Relaxed surfaces of MgBi2O6 (P42/mnm)

Miller indices refer to the conventional cell with roughly a = 4.8 Å, c = 9.7 Å. A slab's termination, or an adsorbate's site, needn't be the most stable one. Unless it was free, the lattice is the bulk crystal's, which may come from another functional.

A (201) slab (20 Bi, 10 Mg and 60 O atoms), relaxed in r2SCAN+rVV10:
90
Lattice="4.8226 0 0 0 20.0884 0 0 0 26.0212" pbc="T T F"
O 0.648 0.069 7.157
O 1.748 5.976 7.171
Bi 0.015 12.443 7.262
O 4.804 18.968 7.283
O 3.604 10.898 7.593
O 3.484 2.636 7.992
Mg 2.481 4.286 8.039
O 1.412 9.101 7.978
Bi 4.819 15.849 8.08
O 3.808 14.006 8.316
O 1.027 0.507 8.411
Bi 2.259 7.286 8.567
O 1.365 12.223 8.802
O 3.544 5.658 9.037
Bi 2.43 10.415 9.244
O 1.033 3.893 9.318
O 3.754 17.144 9.28
Mg 4.641 18.932 9.275
Bi 4.64 2.113 9.533
O 1.451 15.408 9.482
O 3.476 8.622 9.681
Mg 2.413 13.583 9.974
O 3.698 0.278 10.159
O 1.04 6.956 10.182
O 1.408 18.483 10.303
O 3.42 11.821 10.436
Bi 4.802 5.178 10.594
O 0.998 10.049 10.759
Bi 2.397 16.73 10.894
O 3.758 3.403 10.994
O 1.312 1.653 11.066
O 3.407 14.932 11.184
Mg 4.803 8.312 11.285
O 0.979 13.242 11.448
Bi 2.27 19.969 11.629
O 3.827 6.573 11.824
Bi 0.011 11.431 11.979
O 1.35 4.794 12.121
O 3.369 18.16 12.074
O 0.906 16.395 12.289
Mg 2.317 3.001 12.401
O 3.807 9.669 12.476
Bi 4.796 14.567 12.748
O 1.378 7.984 12.809
O 3.227 1.231 12.95
O 0.815 19.538 13.071
O 3.789 12.785 13.212
Bi 2.385 6.202 13.273
O 1.395 11.1 13.546
Mg 4.728 17.768 13.621
O 3.317 4.374 13.732
O 0.958 2.609 13.947
O 3.761 15.974 13.9
Bi 2.422 9.338 14.043
O 1.416 14.196 14.197
Bi 4.681 0.8 14.392
O 3.39 7.527 14.573
Mg 2.391 12.457 14.736
O 0.996 5.837 14.838
O 1.347 17.365 15.027
O 3.724 19.116 14.955
Bi 4.808 4.038 15.127
O 3.409 10.72 15.262
Bi 2.391 15.591 15.428
O 1.009 8.948 15.585
O 3.819 2.286 15.719
O 3.451 13.813 15.839
O 1.287 0.402 15.863
Mg 0.002 7.186 16.048
O 1.065 12.147 16.341
O 3.862 5.361 16.539
Bi 2.229 18.656 16.488
Mg 2.23 1.837 16.747
O 1.343 3.625 16.741
O 3.444 16.876 16.703
Bi 0.018 10.354 16.777
O 1.132 15.111 16.984
O 3.776 8.546 17.219
Bi 4.671 13.482 17.455
O 3.439 0.173 17.61
O 1.397 6.763 17.706
Bi 2.408 4.92 17.941
O 3.823 11.668 18.044
Mg 0.07 16.483 17.983
O 1.073 18.133 18.029
O 1.192 9.871 18.428
O 2.392 1.801 18.738
Bi 2.426 8.326 18.759
O 3.059 0.611 18.865
O 4.16 14.793 18.851

A (110) slab (12 Bi, 6 Mg and 36 O atoms), relaxed in r2SCAN+rVV10:
54
Lattice="6.8202 0 0 0 9.7505 0 0 0 23.969" pbc="T T F"
O 0 0 7.13
O 0 3.256 7.271
O 0 6.494 7.271
O 2.094 4.875 8.336
O 4.726 4.875 8.336
Bi 0 1.638 8.418
O 2.151 1.599 8.415
O 4.669 1.599 8.415
Bi 0 8.112 8.418
O 2.151 8.151 8.415
O 4.669 8.151 8.415
Mg 0 4.875 8.474
Mg 3.41 0 8.647
Bi 3.41 3.222 8.64
Bi 3.41 6.528 8.64
O 0 0 9.825
O 0 3.232 9.909
O 0 6.519 9.909
O 3.41 0 10.63
O 3.41 3.277 10.673
O 3.41 6.473 10.673
Mg 0 0 11.985
O 1.345 1.588 11.985
Bi 3.41 1.612 11.985
O 5.476 1.588 11.985
Bi 0 3.254 11.985
O 1.368 4.875 11.985
Mg 3.41 4.875 11.985
O 5.452 4.875 11.985
Bi 0 6.496 11.985
Bi 3.41 8.138 11.985
O 1.345 8.162 11.985
O 5.476 8.162 11.985
O 3.41 0 13.339
O 3.41 3.277 13.296
O 3.41 6.473 13.296
O 0 0 14.144
O 0 3.232 14.06
O 0 6.519 14.06
Mg 3.41 0 15.322
Bi 3.41 3.222 15.329
Bi 3.41 6.528 15.329
Mg 0 4.875 15.495
Bi 0 1.638 15.551
O 2.151 1.599 15.554
O 4.669 1.599 15.554
O 2.094 4.875 15.633
O 4.726 4.875 15.633
Bi 0 8.112 15.551
O 2.151 8.151 15.554
O 4.669 8.151 15.554
O 0 3.256 16.698
O 0 6.494 16.698
O 0 0 16.839

A (213) slab (24 Bi, 12 Mg and 72 O atoms), relaxed in r2SCAN+rVV10:
108
Lattice="10.7837 0 0 -2.1567 11.7019 0 0 0 24.5645" pbc="T T F"
O 3.523 3.871 7.123
O 0.11 7.005 7.121
O 6.587 11.031 7.061
O 1.234 6.224 7.512
O 7.871 10.339 7.603
O 5.868 2.191 7.71
Bi 8.587 6.306 7.732
Bi 4.301 10.226 7.75
O 9.246 2.534 7.764
Bi 5.305 4.264 7.927
O 5.218 6.337 7.924
O 0.873 10.32 7.917
Mg 2.431 2.537 8.025
Mg 1.175 8.428 8.049
O 1.143 0.899 8.098
O 7.369 4.564 8.109
Bi 9.886 0.745 8.181
O 3.128 8.484 8.203
O 5.589 9.061 8.947
O 9.756 5.176 9.04
O 3.475 1.32 9.158
O 1.42 3.478 9.393
O 7.947 7.408 9.393
Mg 8.603 3.558 9.482
Bi 4.372 7.425 9.515
Mg 7.521 9.441 9.534
O 3.686 11.247 9.462
Bi 0.144 11.322 9.473
Bi 5.481 1.6 9.635
Bi 1.001 5.545 9.577
O 0.73 7.629 9.808
O 5.027 3.658 9.883
O 7.176 11.459 9.87
O 3.086 5.833 10.008
O -1.251 9.776 10
O 7.475 1.957 10.124
O 9.92 2.415 10.717
O 5.561 6.345 10.874
O 1.282 10.271 10.933
O 1.437 0.727 11.118
O 7.943 4.616 11.21
O 3.699 8.567 11.227
Bi 7.574 6.683 11.337
Bi 1.103 2.793 11.391
Mg 4.286 4.777 11.406
Bi -0.041 8.712 11.396
Mg 3.247 10.593 11.422
Bi 8.645 0.919 11.491
O 0.692 4.871 11.546
O 7.16 8.747 11.462
O 5.119 0.932 11.578
O 3.093 3.147 11.897
O -1.224 7.046 11.872
O 5.213 10.971 11.869
O 5.538 3.686 12.692
O 1.221 7.586 12.668
O 7.728 11.463 12.695
O 3.621 5.862 13.018
O -0.805 9.8 12.987
Mg 1.066 0.139 13.142
O 7.937 1.985 13.102
Bi 6.452 9.813 13.073
Bi 4.354 2.021 13.168
Bi 7.523 4.049 13.227
Mg 0.028 5.955 13.158
Bi 3.211 7.939 13.173
O 0.615 2.166 13.337
O 7.154 6.116 13.354
O 2.876 10.006 13.446
O 3.031 0.462 13.631
O 9.536 4.388 13.691
O 5.178 8.318 13.847
O 7.622 8.775 14.441
O 5.564 0.957 14.564
O 1.228 4.899 14.556
O -0.713 7.075 14.681
O 5.765 10.975 14.694
O 3.584 3.104 14.756
Bi -1.167 9.132 14.93
Mg 7.576 1.291 15.031
Bi -0.058 3.308 15.049
Bi 3.312 5.188 14.988
Mg 6.494 7.175 15.083
Bi 2.013 11.113 15.091
O -1.53 11.188 15.102
O 7.15 3.325 15.171
O 2.893 7.255 15.171
O 0.838 9.413 15.407
O 5.341 5.556 15.524
O 9.508 1.672 15.617
O 1.186 2.249 16.362
Bi 5.212 9.987 16.384
Mg 3.138 2.305 16.516
O 7.728 6.169 16.455
Mg 1.883 8.195 16.539
O 3.171 9.834 16.467
O 3.441 0.412 16.647
O 9.879 4.395 16.641
Bi -0.991 6.469 16.637
Bi 0.012 0.506 16.815
Bi 6.51 4.426 16.832
O 5.852 8.198 16.801
O -1.554 8.541 16.854
O 7.227 0.394 16.961
O 3.079 4.509 17.053
O 4.204 3.728 17.443
O 0.791 6.862 17.441
O 6.353 11.404 17.503

A (100) slab (12 Bi, 6 Mg and 36 O atoms), relaxed in r2SCAN+rVV10:
54
Lattice="4.8226 0 0 0 9.7505 0 0 0 28.4178" pbc="T T F"
O 1.522 0 7.103
O 1.7 3.213 7.11
O 1.7 6.538 7.11
Bi 2.292 1.644 8.157
Mg 2.326 4.875 8.151
Bi 2.292 8.106 8.157
O 3.464 0 8.919
O 3.455 3.243 9.014
O 3.455 6.507 9.014
O 0.956 1.584 9.718
O 0.986 4.875 9.671
O 0.956 8.167 9.718
Mg 4.78 0 10.592
Bi 4.794 3.248 10.591
Bi 4.794 6.503 10.591
O 3.818 1.602 11.476
O 3.823 4.875 11.521
O 3.818 8.149 11.476
O 1.397 0 12.087
O 1.426 3.257 12.096
O 1.426 6.493 12.096
Bi 2.381 1.623 13.004
Mg 2.381 4.875 12.997
Bi 2.381 8.127 13.004
O 3.351 0 13.94
O 3.331 3.259 13.904
O 3.331 6.491 13.904
O 0.92 1.616 14.514
O 0.939 4.875 14.478
O 0.92 8.135 14.514
Mg 4.793 0 15.421
Bi 4.793 3.252 15.414
Bi 4.793 6.499 15.414
O 3.837 1.618 16.322
O 3.808 4.875 16.331
O 3.837 8.133 16.322
O 1.412 0 16.897
O 1.407 3.274 16.942
O 1.407 6.477 16.942
Bi 2.383 1.628 17.826
Mg 2.368 4.875 17.826
Bi 2.383 8.123 17.826
O 3.397 0 18.746
O 3.368 3.292 18.7
O 3.368 6.459 18.7
O 1.044 1.632 19.404
O 1.044 8.119 19.404
O 1.053 4.875 19.499
Mg 4.737 0 20.267
Bi 4.703 3.231 20.261
Bi 4.703 6.519 20.261
O 4.111 1.663 21.308
O 3.933 4.875 21.315
O 4.111 8.088 21.308

A (110) slab (20 Bi, 10 Mg and 60 O atoms), relaxed in r2SCAN+rVV10 with the first 24 atoms held:
90
Lattice="6.8202 0 0 0 9.7505 0 0 0 30.7893" pbc="T T F"
O 3.41 0 13.329
O 3.41 3.263 13.297
O 3.41 6.488 13.297
O 0 0 14.05
O 0 3.263 14.082
O 0 6.488 14.082
Mg 3.41 0 15.395
Bi 0 1.627 15.395
O 2.098 1.613 15.395
O 4.723 1.613 15.395
Bi 3.41 3.249 15.395
Mg 0 4.875 15.395
O 2.066 4.875 15.395
O 4.755 4.875 15.395
Bi 3.41 6.502 15.395
Bi 0 8.124 15.395
O 2.098 8.138 15.395
O 4.723 8.138 15.395
O 0 0 16.739
O 0 3.263 16.707
O 0 6.488 16.707
O 3.41 0 17.46
O 3.41 3.263 17.492
O 3.41 6.488 17.492
O 0 0 7.108
O 0 3.255 7.243
O 0 6.495 7.243
O 2.096 4.875 8.345
O 4.724 4.875 8.345
Bi 0 1.64 8.392
O 2.151 1.601 8.422
O 4.669 1.601 8.422
Mg 0 4.875 8.445
Bi 0 8.11 8.392
O 2.151 8.15 8.422
O 4.669 8.15 8.422
Mg 3.41 0 8.672
Bi 3.41 3.223 8.66
Bi 3.41 6.527 8.66
O 0 0 9.799
O 0 3.24 9.882
O 0 6.51 9.882
O 3.41 0 10.655
O 3.41 3.282 10.688
O 3.41 6.468 10.688
Mg 0 0 11.915
O 1.328 1.601 11.979
Bi 3.41 1.621 12.021
O 5.492 1.601 11.979
Bi 0 3.251 11.956
O 1.356 4.875 11.996
Mg 3.41 4.875 12.035
O 5.465 4.875 11.996
Bi 0 6.499 11.956
O 1.328 8.15 11.979
Bi 3.41 8.13 12.021
O 5.492 8.15 11.979
O 1.328 1.601 18.81
Bi 3.41 1.621 18.768
O 5.492 1.601 18.81
Bi 0 3.251 18.833
O 1.356 4.875 18.793
Mg 3.41 4.875 18.755
O 5.465 4.875 18.793
Bi 0 6.499 18.833
O 1.328 8.15 18.81
Bi 3.41 8.13 18.768
O 5.492 8.15 18.81
Mg 0 0 18.874
O 3.41 0 20.134
O 3.41 3.282 20.101
O 3.41 6.468 20.101
O 0 3.24 20.907
O 0 6.51 20.907
O 0 0 20.991
Mg 3.41 0 22.117
Bi 3.41 3.223 22.13
Bi 3.41 6.527 22.13
Mg 0 4.875 22.345
Bi 0 1.64 22.397
O 2.151 1.601 22.367
O 4.669 1.601 22.367
O 2.096 4.875 22.444
O 4.724 4.875 22.444
Bi 0 8.11 22.397
O 2.151 8.15 22.367
O 4.669 8.15 22.367
O 0 3.255 23.547
O 0 6.495 23.547
O 0 0 23.681

A (213) slab (36 Bi, 18 Mg and 108 O atoms), relaxed in r2SCAN+rVV10 with the first 60 atoms held:
162
Lattice="10.7837 0 0 -2.1567 11.7019 0 0 0 29.9557" pbc="T T F"
O 3.068 3.197 11.93
O -1.245 7.077 11.943
O 5.195 10.982 11.928
O 5.559 3.656 12.621
O 1.245 7.536 12.635
O 7.746 11.452 12.636
O 7.964 1.959 13.049
O 3.66 5.854 13.017
O -0.663 9.781 13.035
Mg 1.078 0.112 13.181
Bi 4.313 2.063 13.18
Bi 7.549 4.011 13.182
Mg 0 5.963 13.181
Bi 3.235 7.914 13.18
Bi 6.47 9.862 13.182
O 0.663 2.144 13.327
O 7.123 6.071 13.345
O 2.82 9.966 13.313
O 3.038 0.473 13.725
O 9.539 4.389 13.727
O 5.225 8.269 13.74
O 5.589 0.943 14.434
O 1.245 4.848 14.418
O 7.715 8.728 14.432
O 3.65 3.152 14.846
O -0.653 7.046 14.814
O 5.807 10.974 14.832
Mg 7.549 1.304 14.978
Bi 0 3.256 14.977
Bi 3.235 5.203 14.979
Mg 6.47 7.155 14.978
Bi -1.078 9.107 14.977
Bi 2.157 11.054 14.979
O 7.134 3.336 15.124
O 2.81 7.264 15.142
O -1.493 11.158 15.11
O 9.508 1.665 15.522
O 5.225 5.582 15.524
O 0.912 9.462 15.537
O 1.275 2.135 16.231
O 7.715 6.041 16.215
O 3.402 9.921 16.229
O 3.65 0.464 16.629
O -0.663 4.344 16.643
O 5.817 8.239 16.611
Bi 0 0.545 16.776
Mg 3.235 2.497 16.775
Bi 6.47 4.448 16.774
Bi -1.078 6.396 16.776
Mg 2.157 8.348 16.775
Bi 5.392 10.299 16.774
O 7.134 0.649 16.907
O 2.82 4.529 16.921
O -1.504 8.456 16.939
O 5.195 2.858 17.319
O 0.912 6.774 17.321
O 7.382 10.654 17.334
O 7.746 3.328 18.028
O 3.402 7.233 18.012
O -0.912 11.113 18.026
O 6.627 10.97 7.008
O 3.52 3.857 7.09
O 0.108 6.982 7.095
O 1.234 6.216 7.5
O 7.902 10.297 7.604
O 5.859 2.186 7.72
O 9.194 2.499 7.746
Bi 4.313 10.219 7.748
Bi 8.576 6.316 7.753
Bi 5.293 4.258 7.912
O 5.198 6.333 7.912
O 0.809 10.293 7.894
Mg 2.431 2.527 8
Mg 1.167 8.413 8.031
Bi 9.875 0.716 8.123
O 1.125 0.9 8.094
O 7.359 4.565 8.1
O 3.12 8.492 8.195
O 5.591 9.049 8.944
O 9.758 5.149 9.011
O 3.465 1.287 9.11
O 1.433 3.468 9.376
O 7.959 7.411 9.428
Mg 8.592 3.55 9.474
Bi 4.36 7.42 9.512
Bi 0.127 11.302 9.464
O 3.716 11.254 9.46
Bi 5.453 1.602 9.645
Bi 0.994 5.534 9.568
Mg 7.514 9.432 9.569
O 0.676 7.61 9.781
O 7.128 11.444 9.814
O 4.978 3.656 9.862
O 3.07 5.827 10.001
O 7.442 1.981 10.144
O -1.269 9.785 10.053
O 9.916 2.384 10.698
O 5.563 6.335 10.849
O 1.294 10.246 10.882
O 1.479 0.724 11.139
O 7.972 4.645 11.198
O 3.67 8.537 11.201
Bi 8.628 0.88 11.44
Bi 1.095 2.781 11.361
Mg 4.295 4.787 11.395
Bi 7.552 6.721 11.378
Bi -0.017 8.693 11.401
Mg 3.256 10.576 11.375
O 0.641 4.849 11.526
O 7.136 8.78 11.516
O 5.027 0.928 11.566
O 10.07 1.68 18.39
O 5.804 5.53 18.44
O 1.516 9.461 18.43
Bi 6.469 1.728 18.516
Mg 9.685 3.735 18.581
Bi 2.173 5.617 18.555
Bi 5.388 7.589 18.578
Mg 8.645 9.523 18.561
Bi 1.062 11.529 18.595
O 2.834 1.884 18.816
O 9.271 5.773 18.755
O 4.968 9.665 18.758
O 0.863 4.064 19.074
O 7.377 7.975 19.107
O 5.182 0.224 19.258
O 7.655 0.628 19.811
O 3.425 4.525 19.903
O -0.913 8.483 19.955
O 5.812 2.867 20.141
O 7.963 10.654 20.094
O 1.48 6.7 20.175
Bi 9.644 1.006 20.311
Mg 5.426 4.878 20.387
Bi 8.58 6.89 20.444
Bi 1.163 8.776 20.388
Bi 2.029 3.008 20.492
O 9.224 3.056 20.496
O 4.982 6.899 20.527
Mg 4.349 10.76 20.482
O 0.724 10.842 20.58
O 0.848 1.321 20.845
O 3.182 9.161 20.945
O 7.349 5.261 21.012
Bi 5.222 1.892 21.833
O -0.963 5.818 21.761
O 3.189 1.709 21.861
Mg 0.99 5.897 21.924
O 5.582 9.745 21.855
Mg 1.882 0.081 21.956
O 7.742 7.977 22.043
Bi 7.648 10.052 22.043
O 1.348 4.017 22.062
O 5.903 0.109 22.209
O 9.238 0.422 22.236
Bi 8.627 4.091 22.208
Bi 4.365 7.994 22.203
O 5.039 4.013 22.352
O 0.923 8.094 22.456
O 6.313 3.34 22.948
O 2.049 7.328 22.861
O -1.363 10.453 22.865

A (201) slab (32 Bi, 16 Mg and 96 O atoms), relaxed in r2SCAN+rVV10 with the first 54 atoms held:
144
Lattice="4.8226 0 0 0 20.0884 0 0 0 33.0436" pbc="T T F"
O 0.928 19.561 13.082
Bi 2.411 6.15 13.205
O 3.872 12.812 13.348
O 1.483 11.119 13.478
Mg 0 17.773 13.596
O 3.339 4.339 13.714
O 0.951 2.645 13.843
Bi 2.411 9.308 13.986
O 3.895 15.985 14.11
O 1.483 14.25 14.252
Bi 0 0.838 14.376
O 3.362 7.5 14.519
O 0.928 5.807 14.648
Mg 2.411 12.461 14.766
O 3.895 19.116 14.884
O 1.461 17.422 15.014
Bi 0 3.996 15.157
O 3.339 10.673 15.28
O 0.928 8.938 15.423
Bi 2.411 15.615 15.546
O 3.872 2.189 15.689
O 1.483 0.496 15.819
Mg 0 7.15 15.937
O 3.339 13.804 16.054
O 0.951 12.111 16.184
Bi 2.411 18.773 16.327
O 3.895 5.361 16.45
O 1.483 3.627 16.593
Bi 0 10.303 16.716
O 3.362 16.966 16.859
O 0.928 15.272 16.989
Mg 2.411 1.838 17.107
O 3.895 8.492 17.225
O 1.461 6.799 17.355
Bi 0 13.461 17.497
O 3.339 0.05 17.621
O 0.928 18.403 17.764
Bi 2.411 4.992 17.887
O 3.872 11.654 18.03
O 1.483 9.961 18.16
Mg 0 16.615 18.277
O 3.339 3.181 18.395
O 0.951 1.488 18.525
Bi 2.411 8.15 18.668
O 3.895 14.827 18.791
O 1.483 13.092 18.934
Bi 0 19.769 19.057
O 3.362 6.343 19.2
O 0.928 4.649 19.33
Mg 2.411 11.304 19.448
O 3.895 17.958 19.566
O 1.461 16.264 19.695
Bi 0 2.838 19.838
O 3.339 9.515 19.962
O 0.656 0.035 7.12
O 1.82 5.989 7.115
Bi 0.046 12.453 7.303
O 0.018 18.923 7.267
O 3.662 10.897 7.657
O 3.516 2.6 7.974
Mg 2.534 4.277 7.992
O 1.458 9.125 7.963
Bi 0.044 15.841 8.105
O 1.063 0.481 8.363
O 3.852 14.013 8.376
Bi 2.3 7.297 8.527
O 1.419 12.249 8.822
O 3.559 5.65 9.01
O 1.048 3.887 9.22
Bi 2.449 10.42 9.279
O 3.82 17.136 9.314
Mg 4.716 18.919 9.268
Bi 4.7 2.106 9.503
O 1.511 15.419 9.503
O 3.487 8.623 9.691
Mg 2.434 13.596 10.034
O 3.771 0.265 10.13
O 1.038 6.966 10.096
O 1.474 18.493 10.314
Bi 0.022 5.17 10.541
O 3.421 11.841 10.496
O 0.985 10.083 10.744
Bi 2.438 16.739 10.917
O 1.39 1.642 11.009
O 3.825 3.38 10.953
Mg 0.01 8.308 11.262
O 3.408 14.942 11.288
O 0.974 13.28 11.493
Bi 2.363 19.985 11.621
O 3.894 6.547 11.794
O 1.474 4.769 11.956
Bi 0.023 11.456 12.016
O 3.428 18.155 12.089
O 0.93 16.41 12.302
Mg 2.397 2.992 12.394
O 3.862 9.672 12.484
O 1.453 7.965 12.688
Bi 0.003 14.596 12.838
O 3.323 1.215 12.924
O 0.912 7.773 20.119
Bi 2.414 14.48 20.206
O 3.864 1.023 20.356
Mg 4.808 5.996 20.65
O 1.45 19.404 20.56
O 3.342 12.666 20.741
O 1.017 10.922 20.955
Bi 2.434 17.62 21.028
O 3.886 4.219 21.087
O 1.483 2.441 21.25
Bi 4.774 9.092 21.422
O 3.385 15.796 21.55
Mg 2.421 0.68 21.782
O 0.997 14.135 21.756
O 3.801 7.346 22.035
O 1.414 5.608 22.09
Bi 0.026 12.337 22.127
O 3.397 18.994 22.299
Bi 2.433 3.818 22.502
O 1.01 17.236 22.547
O 3.885 10.583 22.73
O 3.449 2.022 22.948
O 1.359 8.723 22.914
Mg 0.023 15.481 23.01
O 1.075 0.365 23.353
Bi 2.289 6.882 23.541
O 3.922 13.657 23.541
O 1.409 11.941 23.729
O 3.46 5.101 23.824
Mg 2.304 10.157 23.776
Bi 0.037 18.657 23.764
O 1.148 3.338 24.034
O 3.83 16.828 24.222
Bi 4.711 1.691 24.517
O 3.474 8.507 24.681
O 1.441 15.064 24.667
Bi 2.455 13.236 24.939
Mg 0.123 4.711 25.052
O 1.105 6.388 25.07
O 3.87 19.951 25.08
O 1.25 18.179 25.386
Bi 2.458 16.624 25.741
O 2.429 10.153 25.776
O 4.231 2.999 25.929
O 3.067 8.953 25.924
